Relaxed structures: Fm-3m LiCl(100) on C2/m In2Ge2O7(010)

5 cells of LiCl(100) on 2 of In2Ge2O7(010), with [001] along [001]; the film is strained by +3.3% and −3.2% in the plane and +0.3% along its normal. The learned potential PET-MAD placed the film on the substrate, for up to three pairs of terminations. DFT then relaxed up to 6 Å on each side of the interface, with the rest of the substrate held and the rest of the film rigid, and the same atoms of each slab alone.

The interface (40 Cl, 20 Ge, 20 In, 40 Li and 70 O atoms), relaxed in r2SCAN+rVV10:
190
Lattice="4.9385 0 0 2.0825 13.077 0 0 0 56" pbc="T T F"
O 0.713 1.854 7.618
O 2.793 4.686 7.614
O 4.223 8.393 7.618
O 6.304 11.224 7.614
In 4.224 3.272 7.829
In 2.796 9.811 7.829
O 2.47 0.001 8.698
O 1.042 6.54 8.698
Ge 1.623 1.478 9.083
Ge 1.888 5.064 9.082
Ge 5.133 8.017 9.083
Ge 5.399 11.602 9.082
O 2.998 2.545 9.379
O 5.451 3.999 9.38
O 1.57 9.083 9.379
O 4.023 10.538 9.38
O 0.666 1.473 10.565
O 2.844 5.066 10.565
O 4.176 8.011 10.565
O 6.354 11.605 10.565
In 4.224 3.271 10.98
In 2.796 9.809 10.98
In 4.938 0.001 11.923
In 3.51 6.539 11.923
O 3.551 1.701 12.208
O 4.896 4.838 12.209
O 2.123 8.24 12.208
O 3.468 11.377 12.209
O 1.216 0.591 13.643
Ge 2.546 1.733 13.643
O 1.755 3.269 13.643
Ge 0.964 4.805 13.643
O 2.294 5.948 13.643
O 4.726 7.129 13.643
Ge 6.057 8.272 13.643
O 5.266 9.808 13.643
Ge 4.475 11.344 13.643
O 5.805 12.486 13.643
O 3.518 1.696 15.107
O 4.931 4.842 15.107
O 2.09 8.235 15.107
O 3.503 11.38 15.107
In 0 0 15.347
In 3.51 6.538 15.347
In 4.224 3.269 16.342
In 2.796 9.808 16.342
O 0.707 1.573 16.583
O 2.804 4.966 16.583
O 4.217 8.111 16.583
O 6.314 11.504 16.583
O 2.469 0 18.047
Ge 1.678 1.536 18.047
O 3.009 2.679 18.047
O 5.441 3.86 18.047
Ge 1.832 5.003 18.047
O 1.041 6.538 18.047
Ge 5.189 8.074 18.047
O 1.58 9.217 18.047
O 4.013 10.398 18.047
Ge 5.343 11.541 18.047
O 0.707 1.573 19.511
O 2.804 4.966 19.511
O 4.217 8.111 19.511
O 6.314 11.504 19.511
In 4.224 3.269 19.752
In 2.796 9.808 19.752
In 0 0 20.747
In 3.51 6.538 20.747
O 3.518 1.696 20.987
O 4.931 4.842 20.987
O 2.09 8.235 20.987
O 3.503 11.38 20.987
O 1.216 0.591 22.451
Ge 2.546 1.733 22.451
O 1.755 3.269 22.451
Ge 0.964 4.805 22.451
O 2.294 5.948 22.451
O 4.726 7.129 22.451
Ge 6.057 8.272 22.451
O 5.266 9.808 22.451
Ge 4.475 11.344 22.451
O 5.805 12.486 22.451
O 3.509 1.693 23.9
O 4.904 4.854 23.896
O 2.111 8.234 23.914
O 3.497 11.357 23.902
In 3.509 6.543 24.148
In 2.094 13.072 24.159
In 4.184 3.289 25.097
In 2.8 9.794 25.162
O 6.311 11.459 25.338
O 0.645 1.631 25.372
O 2.76 5.045 25.445
O 4.261 7.998 25.486
O 4.403 13.012 26.512
Ge 1.647 1.491 26.806
O 3.002 2.612 26.762
O 5.363 4.028 26.775
O 4.026 10.398 26.835
Ge 5.343 11.584 26.798
Ge 1.85 5.004 26.944
O 1.584 9.185 26.884
Ge 5.168 8.069 26.987
O 1.228 6.626 27.399
O 6.293 11.626 28.233
O 0.779 1.662 28.3
In 4.26 3.18 28.389
O 2.869 4.814 28.377
O 4.088 8.168 28.383
In 2.765 10.002 28.509
Li 2.839 6.754 28.582
Li 5.828 11.978 30.033
Li 1.036 1.132 30.082
Li 5.001 7.445 30.076
Cl 3.373 1.635 30.267
Cl 5.336 4.43 30.339
Cl 3.476 11.814 30.259
Cl 6.051 9.496 30.39
Li 2.784 4.63 30.547
Cl 2.895 6.873 30.831
Cl 0.878 1.532 32.883
Cl 3.141 4.134 33.032
Cl 5.57 12.084 32.987
Li 3.343 1.588 33.074
Li 5.598 4.317 33.127
Li 5.635 9.469 33.123
Li 3.098 11.979 33.119
Cl 5.549 6.842 33.172
Li 3.098 7.029 33.19
Cl 3.158 9.504 33.175
Li 0.849 1.606 35.626
Cl 3.318 1.606 35.626
Cl 0.771 4.221 35.626
Li 3.24 4.221 35.626
Cl 3.163 6.836 35.626
Li 5.632 6.836 35.626
Li 3.086 9.452 35.626
Cl 5.555 9.452 35.626
Cl 3.008 12.067 35.626
Li 5.478 12.067 35.626
Cl 0.849 1.606 38.175
Li 3.318 1.606 38.175
Li 0.771 4.221 38.175
Cl 3.24 4.221 38.175
Li 3.163 6.836 38.175
Cl 5.632 6.836 38.175
Cl 3.086 9.452 38.175
Li 5.555 9.452 38.175
Li 3.008 12.067 38.175
Cl 5.478 12.067 38.175
Li 0.849 1.606 40.724
Cl 3.318 1.606 40.724
Cl 0.771 4.221 40.724
Li 3.24 4.221 40.724
Cl 3.163 6.836 40.724
Li 5.632 6.836 40.724
Li 3.086 9.452 40.724
Cl 5.555 9.452 40.724
Cl 3.008 12.067 40.724
Li 5.478 12.067 40.724
Cl 0.849 1.606 43.273
Li 3.318 1.606 43.273
Li 0.771 4.221 43.273
Cl 3.24 4.221 43.273
Li 3.163 6.836 43.273
Cl 5.632 6.836 43.273
Cl 3.086 9.452 43.273
Li 5.555 9.452 43.273
Li 3.008 12.067 43.273
Cl 5.478 12.067 43.273
Cl 3.318 1.603 45.795
Cl 0.771 4.218 45.795
Cl 3.163 6.834 45.795
Cl 5.555 9.449 45.795
Cl 3.008 12.065 45.795
Li 0.854 1.614 45.861
Li 3.246 4.229 45.861
Li 5.638 6.845 45.861
Li 3.091 9.46 45.861
Li 5.483 12.075 45.861
Li 3.318 1.61 48.225
Li 0.771 4.225 48.225
Li 3.163 6.841 48.225
Li 5.555 9.456 48.225
Li 3.009 12.072 48.225
Cl 0.849 1.604 48.405
Cl 3.241 4.219 48.405
Cl 5.633 6.834 48.405
Cl 3.086 9.45 48.405
Cl 5.478 12.065 48.405

The strained slab of Fm-3m LiCl(100) alone (40 Cl and 40 Li atoms), relaxed in r2SCAN+rVV10:
80
Lattice="4.9385 0 0 2.0825 13.077 0 0 0 32" pbc="T T F"
Cl 3.328 1.595 7.045
Cl 0.781 4.205 7.042
Cl 3.167 6.835 7.048
Cl 5.563 9.444 7.046
Cl 3.021 12.059 7.048
Li 0.857 1.611 7.234
Li 3.251 4.19 7.232
Li 5.639 6.84 7.229
Li 3.099 9.444 7.234
Li 5.487 12.065 7.231
Li 3.326 1.592 9.583
Li 0.781 4.222 9.583
Li 3.172 6.829 9.567
Li 5.564 9.447 9.575
Li 3.019 12.062 9.575
Cl 0.857 1.598 9.656
Cl 3.252 4.214 9.654
Cl 5.639 6.829 9.651
Cl 3.095 9.447 9.658
Cl 5.489 12.062 9.658
Li 0.857 1.601 12.179
Cl 3.326 1.601 12.179
Cl 0.78 4.216 12.179
Li 3.249 4.216 12.179
Cl 3.172 6.832 12.179
Li 5.641 6.832 12.179
Li 3.094 9.447 12.179
Cl 5.563 9.447 12.179
Cl 3.017 12.062 12.179
Li 5.486 12.062 12.179
Cl 0.857 1.601 14.728
Li 3.326 1.601 14.728
Li 0.78 4.216 14.728
Cl 3.249 4.216 14.728
Li 3.172 6.832 14.728
Cl 5.641 6.832 14.728
Cl 3.094 9.447 14.728
Li 5.563 9.447 14.728
Li 3.017 12.062 14.728
Cl 5.486 12.062 14.728
Li 0.857 1.601 17.277
Cl 3.326 1.601 17.277
Cl 0.78 4.216 17.277
Li 3.249 4.216 17.277
Cl 3.172 6.832 17.277
Li 5.641 6.832 17.277
Li 3.094 9.447 17.277
Cl 5.563 9.447 17.277
Cl 3.017 12.062 17.277
Li 5.486 12.062 17.277
Cl 0.857 1.601 19.826
Li 3.326 1.601 19.826
Li 0.78 4.216 19.826
Cl 3.249 4.216 19.826
Li 3.172 6.832 19.826
Cl 5.641 6.832 19.826
Cl 3.094 9.447 19.826
Li 5.563 9.447 19.826
Li 3.017 12.062 19.826
Cl 5.486 12.062 19.826
Cl 3.326 1.598 22.348
Cl 0.78 4.213 22.348
Cl 3.171 6.829 22.348
Cl 5.563 9.444 22.348
Cl 3.017 12.06 22.348
Li 0.863 1.609 22.413
Li 3.255 4.224 22.413
Li 5.646 6.84 22.413
Li 3.1 9.455 22.413
Li 5.492 12.071 22.413
Li 3.327 1.605 24.778
Li 0.78 4.221 24.778
Li 3.172 6.836 24.778
Li 5.564 9.451 24.778
Li 3.017 12.067 24.778
Cl 0.858 1.599 24.958
Cl 3.25 4.214 24.958
Cl 5.641 6.829 24.958
Cl 3.095 9.445 24.958
Cl 5.487 12.06 24.958
